Relaxed structures: C2221 Y3TaO7(100) on R-3m CaCN2(01-12)

1 cell of Y3TaO7(100) on 4 of CaCN2(01-12), with [001] along [2-1-10]; the film is strained by +2.8% and −1.2% in the plane and −0.4% along its normal. The learned potential PET-MAD placed the film on the substrate, for up to three pairs of terminations. DFT then relaxed up to 6 Å on each side of the interface, with the rest of the substrate held and the rest of the film rigid, and the same atoms of each slab alone.

The interface (28 C, 28 Ca, 56 N, 70 O, 10 Ta and 30 Y atoms), relaxed in r2SCAN+rVV10:
222
Lattice="7.3338 0 0 0 10.7578 0 0 0 53.76" pbc="T T F"
N 1.835 1.681 7.338
N 5.502 1.681 7.338
N 1.835 7.06 7.338
N 5.502 7.06 7.338
C 1.836 0.521 7.703
C 5.503 0.521 7.703
C 1.836 5.9 7.703
C 5.503 5.9 7.703
Ca 0.003 3.148 7.78
Ca 3.67 3.148 7.78
Ca 0.003 8.527 7.78
Ca 3.67 8.527 7.78
N 1.837 4.724 8.093
N 5.503 4.724 8.093
N 1.837 10.103 8.093
N 5.503 10.103 8.093
N 0 2.965 10.18
N 3.667 2.965 10.18
N 0 8.344 10.18
N 3.667 8.344 10.18
C 0 1.831 10.641
C 3.667 1.831 10.641
Ca 1.835 4.524 10.6
Ca 5.502 4.524 10.6
C 0 7.21 10.641
C 3.667 7.21 10.641
Ca 1.835 9.903 10.6
Ca 5.502 9.903 10.6
N 0.001 0.696 11.102
N 3.667 0.696 11.102
N 0.001 6.075 11.102
N 3.667 6.075 11.102
N 1.833 4.2 13.06
N 5.5 4.2 13.06
N 1.833 9.578 13.06
N 5.5 9.578 13.06
Ca 0 0.379 13.544
Ca 3.667 0.379 13.544
C 1.833 3.069 13.544
C 5.5 3.069 13.544
Ca 0 5.758 13.544
Ca 3.667 5.758 13.544
C 1.833 8.448 13.544
C 5.5 8.448 13.544
N 1.833 1.938 14.029
N 5.5 1.938 14.029
N 1.833 7.317 14.029
N 5.5 7.317 14.029
N 0 0.071 15.98
N 3.667 0.071 15.98
N 0 5.449 15.98
N 3.667 5.449 15.98
Ca 1.833 1.629 16.464
Ca 5.5 1.629 16.464
C 0 4.319 16.464
C 3.667 4.319 16.464
Ca 1.833 7.008 16.464
Ca 5.5 7.008 16.464
C 0 9.697 16.464
C 3.667 9.697 16.464
N 0 3.188 16.948
N 3.667 3.188 16.948
N 0 8.567 16.948
N 3.667 8.567 16.948
N 1.833 1.321 18.899
N 5.5 1.321 18.899
N 1.833 6.699 18.899
N 5.5 6.699 18.899
C 1.833 0.19 19.383
C 5.5 0.19 19.383
Ca 0 2.879 19.383
Ca 3.667 2.879 19.383
C 1.833 5.568 19.383
C 5.5 5.568 19.383
Ca 0 8.258 19.383
Ca 3.667 8.258 19.383
N 1.833 4.438 19.867
N 5.5 4.438 19.867
N 1.833 9.817 19.867
N 5.5 9.817 19.867
N 7.301 2.591 21.844
N 0.023 7.924 21.81
N 3.687 7.942 21.823
N 3.642 2.63 21.85
C 3.668 1.458 22.204
C 7.331 1.451 22.306
Ca 1.769 4.187 22.312
Ca 5.498 4.193 22.322
C 3.654 6.814 22.302
C 7.326 6.808 22.336
Ca 1.82 9.475 22.276
Ca 5.559 9.477 22.26
N 3.695 0.282 22.562
N 0.025 0.315 22.77
N 3.62 5.683 22.78
N 7.296 5.702 22.857
N 5.542 9.292 24.718
N 1.75 3.917 24.789
N 5.441 3.909 24.829
N 1.901 9.263 24.756
Ca 3.72 10.749 24.862
C 1.888 2.741 25.069
C 5.411 2.733 25.138
C 5.454 8.108 25.078
Ca 3.584 5.493 25.187
C 1.848 8.095 25.173
Ca 0.044 10.735 25.248
N 2.009 1.554 25.396
N 5.371 6.951 25.42
N 5.412 1.557 25.527
Ca 7.244 5.537 25.643
N 1.792 6.952 25.573
O 0.14 0.431 27.514
Y 1.919 1.776 27.741
Y 5.843 2.079 27.798
O 0.41 3.188 27.991
O 3.668 3.251 27.953
O 6.836 5.713 27.98
O 5.322 0.783 29.329
Ta 0.082 4.66 29.314
O 2.011 5.054 29.363
O 1.969 8.637 29.436
Y 0.196 9.959 29.427
O 5.663 3.686 29.541
O 2.129 0.666 29.555
Ta 3.786 4.313 29.599
O 5.742 8.782 29.733
Y 3.834 9.858 29.882
O 4.21 5.987 30.367
O 0.001 5.838 30.884
Y 2.056 7.025 30.913
O 0.351 3.133 30.986
O 3.561 3.216 31.072
Y 5.674 1.946 31.234
Y 5.729 7.366 31.37
Y 1.895 1.611 31.535
O 7.217 0.327 31.667
O 3.599 8.487 31.71
O 4.061 0.402 31.76
O 0.536 8.402 31.903
Y 0.191 4.475 32.877
O 2.038 5.834 33.077
O 5.607 5.937 33.105
O 1.964 2.96 33.232
O 5.685 3.044 33.197
O 5.657 9.096 33.175
Ta 0.167 9.764 33.175
Ta 3.81 9.801 33.224
O 1.976 10.58 33.191
Y 3.82 4.415 33.385
O 4.137 0.388 34.556
O 3.503 8.446 34.556
O 7.293 0.344 34.707
O 0.345 8.49 34.703
Y 2.041 1.561 34.92
Y 5.598 7.273 34.919
Y 5.708 1.896 35.172
Y 1.93 6.939 35.168
O 3.626 3.111 35.386
O 4.009 5.722 35.383
O 0.47 3.07 35.532
O 7.172 5.767 35.531
Y 0.152 9.796 36.704
O 1.986 0.417 36.898
O 5.653 0.523 36.9
O 5.653 3.663 36.897
Ta 0.153 4.419 36.89
Ta 3.82 4.417 36.911
O 1.986 5.174 36.903
O 1.985 8.31 36.9
O 5.653 8.414 36.901
Y 3.82 9.794 37.096
O 3.503 3.067 38.266
O 4.137 5.767 38.266
O 0.345 3.111 38.413
O 7.293 5.723 38.417
Y 5.598 1.894 38.629
Y 2.041 6.94 38.63
Y 1.93 1.56 38.878
Y 5.708 7.275 38.882
O 4.009 0.343 39.093
O 3.626 8.49 39.096
O 7.172 0.388 39.241
O 0.47 8.449 39.242
Y 0.152 4.417 40.414
O 1.985 2.931 40.61
O 5.653 3.035 40.611
O 1.986 5.796 40.608
O 5.653 5.902 40.61
O 5.653 9.041 40.607
Ta 0.153 9.797 40.6
Ta 3.82 9.796 40.621
O 1.986 10.553 40.614
Y 3.786 4.46 40.84
O 3.444 8.409 41.885
O 4.097 0.316 42.143
O 7.264 0.387 42.07
O 0.365 8.471 42.097
Y 2.107 1.602 42.286
Y 5.545 7.299 42.438
Y 5.645 1.948 42.561
O 3.664 3.102 42.777
O 0.46 3.162 42.81
O 3.886 5.775 42.765
Y 1.934 7.032 42.856
O 7.133 5.873 43.299
Y 0.15 9.842 43.922
O 5.583 8.762 44.053
Ta 0.222 4.282 44.244
O 1.871 0.691 44.314
O 5.671 3.605 44.265
Ta 3.926 4.662 44.406
O 2.028 8.643 44.359
Y 3.832 9.959 44.435
O 5.919 0.744 44.476
O 1.968 5.057 44.501
O 4.72 5.906 45.351
O 3.607 3.259 45.82
O 0.293 3.112 45.897
Y 5.473 2.089 45.971
Y 2.147 1.786 46.071
O 3.88 0.552 46.356

The strained slab of C2221 Y3TaO7(100) alone (70 O, 10 Ta and 30 Y atoms), relaxed in r2SCAN+rVV10:
110
Lattice="7.3338 0 0 0 10.7578 0 0 0 32" pbc="T T F"
O 0.09 0.539 6.554
Y 1.832 1.759 6.822
Y 5.832 2.083 6.941
O 3.686 3.095 7.008
O 0.376 3.226 7.085
O 6.569 5.844 7.527
O 5.376 0.744 8.434
O 2.003 5.024 8.399
Ta 0.053 4.63 8.506
Y 0.134 9.975 8.481
O 2.091 0.704 8.599
O 1.935 8.655 8.559
O 5.638 3.573 8.657
Ta 3.766 4.273 8.653
O 5.715 8.775 8.839
Y 3.812 9.84 8.993
O 4.18 5.896 9.527
Y 2.057 7.002 10.037
O 0.311 3.099 10.132
O 3.511 3.178 10.112
O 0.078 5.763 10.129
Y 5.657 1.919 10.358
Y 5.75 7.293 10.431
Y 1.869 1.588 10.636
O 7.213 0.291 10.747
O 4.025 0.383 10.843
O 3.6 8.462 10.807
O 0.53 8.36 11.022
Y 0.191 4.454 12.041
O 2.048 5.815 12.217
O 5.591 5.927 12.211
O 1.974 2.933 12.328
O 5.663 3.023 12.307
O 5.648 9.086 12.271
Ta 0.159 9.734 12.274
Ta 3.802 9.775 12.329
O 1.967 10.558 12.291
Y 3.812 4.396 12.486
O 4.13 0.369 13.657
O 3.496 8.427 13.657
O 7.286 0.325 13.808
O 0.338 8.472 13.804
Y 2.034 1.543 14.021
Y 5.591 7.254 14.02
Y 5.701 1.877 14.273
Y 1.923 6.92 14.269
O 3.619 3.092 14.487
O 4.002 5.703 14.484
O 0.463 3.052 14.633
O 7.165 5.748 14.632
Y 0.145 9.778 15.805
O 1.979 0.399 15.999
O 5.646 0.504 16.001
O 5.646 3.644 15.998
Ta 0.146 4.4 15.991
Ta 3.813 4.399 16.012
O 1.979 5.156 16.005
O 1.978 8.291 16.001
O 5.646 8.396 16.002
Y 3.812 9.775 16.197
O 3.496 3.048 17.367
O 4.13 5.748 17.367
O 0.338 3.093 17.514
O 7.286 5.704 17.518
Y 5.591 1.875 17.73
Y 2.034 6.921 17.732
Y 1.923 1.541 17.979
Y 5.701 7.256 17.983
O 4.002 0.324 18.194
O 3.619 8.471 18.197
O 7.165 0.37 18.342
O 0.463 8.431 18.343
Y 0.145 4.399 19.515
O 1.978 2.912 19.711
O 5.646 3.017 19.712
O 1.979 5.778 19.709
O 5.646 5.883 19.711
O 5.646 9.023 19.709
Ta 0.146 9.779 19.701
Ta 3.813 9.778 19.722
O 1.979 10.535 19.715
Y 3.779 4.442 19.941
O 3.437 8.391 20.986
O 4.09 0.297 21.244
O 7.257 0.368 21.171
O 0.358 8.453 21.199
Y 2.1 1.583 21.387
Y 5.538 7.28 21.539
Y 5.638 1.929 21.662
O 0.453 3.143 21.911
O 3.657 3.083 21.878
O 3.879 5.756 21.866
Y 1.927 7.013 21.957
O 7.126 5.854 22.4
Y 0.143 9.824 23.023
O 5.576 8.743 23.155
Ta 0.215 4.263 23.345
O 1.864 0.672 23.415
O 5.664 3.586 23.366
Ta 3.919 4.644 23.507
O 2.021 8.625 23.46
Y 3.825 9.94 23.536
O 5.912 0.725 23.577
O 1.961 5.038 23.603
O 4.713 5.887 24.452
O 3.6 3.24 24.921
O 0.286 3.093 24.998
Y 5.466 2.071 25.072
Y 2.14 1.767 25.172
O 3.873 0.533 25.457

The interface (28 C, 28 Ca, 56 N, 70 O, 10 Ta and 30 Y atoms), relaxed in r2SCAN+rVV10:
222
Lattice="7.3338 0 0 0 10.7578 0 0 0 51.84" pbc="T T F"
N 1.835 1.681 6.67
N 5.502 1.681 6.67
N 1.835 7.06 6.67
N 5.502 7.06 6.67
C 1.836 0.521 7.034
C 5.503 0.521 7.034
C 1.836 5.9 7.034
C 5.503 5.9 7.034
Ca 0.003 3.148 7.112
Ca 3.67 3.148 7.112
Ca 0.003 8.527 7.112
Ca 3.67 8.527 7.112
N 1.837 4.724 7.425
N 5.503 4.724 7.425
N 1.837 10.103 7.425
N 5.503 10.103 7.425
N 0 2.965 9.512
N 3.667 2.965 9.512
N 0 8.344 9.512
N 3.667 8.344 9.512
Ca 1.835 4.524 9.931
Ca 5.502 4.524 9.931
Ca 1.835 9.903 9.931
Ca 5.502 9.903 9.931
C 0 1.831 9.972
C 3.667 1.831 9.972
C 0 7.21 9.972
C 3.667 7.21 9.972
N 0.001 0.696 10.434
N 3.667 0.696 10.434
N 0.001 6.075 10.434
N 3.667 6.075 10.434
N 1.833 4.2 12.392
N 5.5 4.2 12.392
N 1.833 9.578 12.392
N 5.5 9.578 12.392
Ca 0 0.379 12.876
Ca 3.667 0.379 12.876
C 1.833 3.069 12.876
C 5.5 3.069 12.876
Ca 0 5.758 12.876
Ca 3.667 5.758 12.876
C 1.833 8.448 12.876
C 5.5 8.448 12.876
N 1.833 1.938 13.36
N 5.5 1.938 13.36
N 1.833 7.317 13.36
N 5.5 7.317 13.36
N 0 0.071 15.311
N 3.667 0.071 15.311
N 0 5.449 15.311
N 3.667 5.449 15.311
Ca 1.833 1.629 15.795
Ca 5.5 1.629 15.795
C 0 4.319 15.795
C 3.667 4.319 15.795
Ca 1.833 7.008 15.795
Ca 5.5 7.008 15.795
C 0 9.697 15.795
C 3.667 9.697 15.795
N 0 3.188 16.279
N 3.667 3.188 16.279
N 0 8.567 16.279
N 3.667 8.567 16.279
N 1.833 1.321 18.23
N 5.5 1.321 18.23
N 1.833 6.699 18.23
N 5.5 6.699 18.23
C 1.833 0.19 18.715
C 5.5 0.19 18.715
Ca 0 2.879 18.715
Ca 3.667 2.879 18.715
C 1.833 5.568 18.715
C 5.5 5.568 18.715
Ca 0 8.258 18.715
Ca 3.667 8.258 18.715
N 1.833 4.438 19.199
N 5.5 4.438 19.199
N 1.833 9.817 19.199
N 5.5 9.817 19.199
N 3.661 2.559 21.141
N 7.305 2.568 21.15
N 3.674 8 21.174
N 7.326 7.979 21.155
C 3.666 1.433 21.632
Ca 1.813 4.069 21.596
Ca 5.482 4.111 21.571
C 3.654 6.841 21.57
C 7.323 6.826 21.566
Ca 5.527 9.593 21.623
C 7.317 1.446 21.667
Ca 1.802 9.562 21.696
N 3.636 5.678 21.973
N 7.317 5.667 21.979
N 3.671 0.31 22.119
N 7.327 0.337 22.177
N 1.815 3.87 24.089
N 5.444 3.962 24.058
N 5.548 9.244 24.056
N 1.81 9.277 24.137
Ca 0.02 5.429 24.314
Ca 3.559 5.493 24.316
C 5.507 8.071 24.361
C 1.854 2.704 24.523
C 5.439 2.805 24.467
C 1.782 8.091 24.467
Ca 3.634 10.749 24.57
N 1.753 6.904 24.759
N 5.476 6.91 24.803
N 5.419 1.67 24.922
N 1.899 1.572 24.951
Ca 0.058 0.007 25.093
O 4.262 10.508 26.774
O 0.176 9.098 26.881
Y 5.672 7.858 26.993
Y 4.961 1.784 27.272
O 6.876 0.875 27.405
O 3.611 8.088 27.781
O 5.941 6.253 28.331
O 2.256 3.312 28.371
Ta 3.747 9.8 28.513
Ta 0.138 10.172 28.469
O 2.021 10.642 28.543
O 5.672 3.436 28.561
O 5.705 9.314 28.755
Y 0.312 4.712 28.895
Y 3.819 4.803 28.943
O 1.99 5.979 28.889
O 4.295 0.956 29.279
Y 2.146 1.831 29.99
O 0.459 8.811 30.027
O 0.075 0.703 30.08
Y 5.749 7.642 30.351
O 3.72 9.02 30.353
Y 5.779 2.177 30.511
Y 2.108 7.392 30.498
O 0.555 3.404 30.778
O 3.664 3.398 30.766
O 4.189 6.059 30.799
O 7.213 6.008 30.899
Y 0.289 10.12 32.002
O 2.132 0.741 32.176
O 5.642 0.817 32.193
O 5.751 3.921 32.254
Ta 0.252 4.69 32.28
Ta 3.906 4.667 32.294
O 2.078 5.418 32.251
O 1.981 8.583 32.335
O 5.83 8.684 32.309
Y 3.904 10.042 32.46
O 3.588 3.316 33.63
O 4.222 6.016 33.63
O 0.43 3.36 33.778
O 0.044 5.972 33.781
Y 5.682 2.143 33.993
Y 2.125 7.189 33.995
Y 2.015 1.809 34.242
Y 5.793 7.524 34.247
O 4.094 0.592 34.457
O 3.71 8.739 34.461
O 7.257 0.637 34.606
O 0.555 8.698 34.607
Y 0.236 4.666 35.779
O 2.071 0.044 35.978
O 2.07 3.18 35.974
O 5.738 3.284 35.975
O 2.071 6.045 35.972
O 5.738 6.15 35.975
O 5.738 9.29 35.972
Ta 0.238 10.046 35.964
Ta 3.904 10.045 35.986
Y 3.904 4.663 36.17
O 4.222 0.637 37.341
O 3.588 8.695 37.341
O 0.044 0.593 37.492
O 0.43 8.739 37.488
Y 2.125 1.81 37.705
Y 5.682 7.521 37.704
Y 5.793 2.145 37.957
Y 2.015 7.187 37.953
O 3.71 3.36 38.171
O 4.094 5.971 38.167
O 0.555 3.319 38.317
O 7.257 6.016 38.316
Y 0.236 10.045 39.489
O 2.071 0.666 39.682
O 5.738 0.771 39.685
O 5.738 3.911 39.682
Ta 0.238 4.667 39.675
Ta 3.904 4.666 39.696
O 2.071 5.423 39.688
O 2.07 8.559 39.684
O 5.738 8.663 39.686
Y 3.964 10.038 39.94
O 3.484 3.365 41.094
O 0.508 3.29 41.17
O 4.237 5.916 41.226
O 7.304 5.942 41.169
Y 2.156 7.243 41.426
Y 5.751 1.939 41.528
O 0.035 0.328 41.602
Y 2.014 1.648 41.594
O 3.793 8.683 41.777
O 4.069 0.58 41.904
Y 5.809 7.549 41.904
O 0.581 8.463 42.515
Y 0.187 4.538 43.03
Y 3.767 4.501 43.04
O 5.605 3.504 43.095
O 1.985 0.076 43.21
O 2.005 5.914 43.329
O 5.635 9.405 43.427
Ta 7.325 10.307 43.449
Ta 3.735 9.882 43.548
O 2.159 3.076 43.735
O 6.424 6.34 43.785
O 7.191 1.277 44.149
O 2.992 8.422 44.35
Y 0.923 7.511 44.478
O 3.826 0.376 44.954
Y 1.936 1.357 44.963
O 0.579 9.558 45.088

The strained slab of C2221 Y3TaO7(100) alone (70 O, 10 Ta and 30 Y atoms), relaxed in r2SCAN+rVV10:
110
Lattice="7.3338 0 0 0 10.7578 0 0 0 32" pbc="T T F"
O 4.232 10.357 6.903
Y 5.452 8.059 7.026
O 0.04 8.966 7.012
Y 4.567 1.745 7.481
O 6.611 0.911 7.681
O 3.386 8.004 7.974
O 2.81 2.924 8.117
O 5.725 6.32 8.282
Ta 0.008 10.173 8.477
O 1.901 10.692 8.516
O 5.609 3.407 8.623
Ta 3.568 9.76 8.606
O 5.57 9.268 8.829
Y 3.764 4.754 8.915
O 1.846 5.745 8.903
Y 7.284 4.873 8.968
O 4.183 0.844 9.452
Y 2.091 1.793 10.042
O 0.37 8.759 10.045
O 0.069 0.636 10.21
Y 2.022 7.335 10.448
Y 5.631 7.657 10.4
O 3.622 8.983 10.435
Y 5.782 2.093 10.525
O 0.495 3.415 10.733
O 3.549 3.385 10.776
O 4.109 6.024 10.799
O 7.079 5.993 10.924
Y 0.242 10.053 12.04
O 2.088 0.712 12.195
O 5.571 0.783 12.228
O 5.688 3.872 12.243
Ta 0.192 4.649 12.301
Ta 3.842 4.633 12.292
O 2.001 5.377 12.251
O 1.899 8.493 12.319
O 5.756 8.664 12.345
Y 3.839 10.012 12.47
O 3.523 3.285 13.641
O 4.157 5.985 13.641
O 0.365 3.33 13.788
O 7.313 5.941 13.792
Y 5.617 2.112 14.004
Y 2.06 7.158 14.005
Y 1.95 1.778 14.253
Y 5.728 7.493 14.257
O 4.029 0.561 14.468
O 3.645 8.708 14.471
O 7.192 0.607 14.616
O 0.49 8.667 14.617
Y 0.171 4.636 15.789
O 2.006 0.014 15.989
O 2.004 3.149 15.985
O 5.673 3.254 15.986
O 2.006 6.015 15.982
O 5.673 6.12 15.985
O 5.673 9.26 15.982
Ta 0.173 10.016 15.975
Ta 3.839 10.015 15.996
Y 3.839 4.633 16.18
O 4.157 0.606 17.351
O 3.523 8.664 17.351
O 7.313 0.562 17.502
O 0.365 8.709 17.498
Y 2.06 1.78 17.715
Y 5.617 7.491 17.714
Y 5.728 2.114 17.967
Y 1.95 7.157 17.963
O 3.645 3.329 18.181
O 4.029 5.94 18.178
O 0.49 3.288 18.327
O 7.192 5.985 18.326
Y 0.171 10.015 19.499
O 2.006 0.636 19.693
O 5.673 0.741 19.695
O 5.673 3.881 19.692
Ta 0.173 4.637 19.685
Ta 3.839 4.636 19.706
O 2.006 5.393 19.699
O 2.004 8.528 19.695
O 5.673 8.633 19.696
Y 3.899 10.007 19.95
O 3.419 3.335 21.104
O 0.442 3.26 21.181
O 4.172 5.886 21.236
O 7.239 5.911 21.179
Y 2.091 7.213 21.436
Y 5.686 1.909 21.539
O 7.303 0.298 21.613
Y 1.949 1.618 21.604
O 3.728 8.652 21.787
O 4.004 0.55 21.915
Y 5.744 7.519 21.914
O 0.516 8.432 22.525
Y 0.122 4.508 23.04
Y 3.702 4.47 23.05
O 5.54 3.473 23.105
O 1.92 0.045 23.22
O 1.94 5.883 23.339
O 5.57 9.375 23.437
Ta 7.259 10.277 23.459
Ta 3.67 9.851 23.559
O 2.094 3.046 23.745
O 6.359 6.31 23.795
O 7.125 1.246 24.159
O 2.927 8.392 24.36
Y 0.858 7.481 24.488
O 3.761 0.345 24.964
Y 1.87 1.326 24.973
O 0.514 9.527 25.098
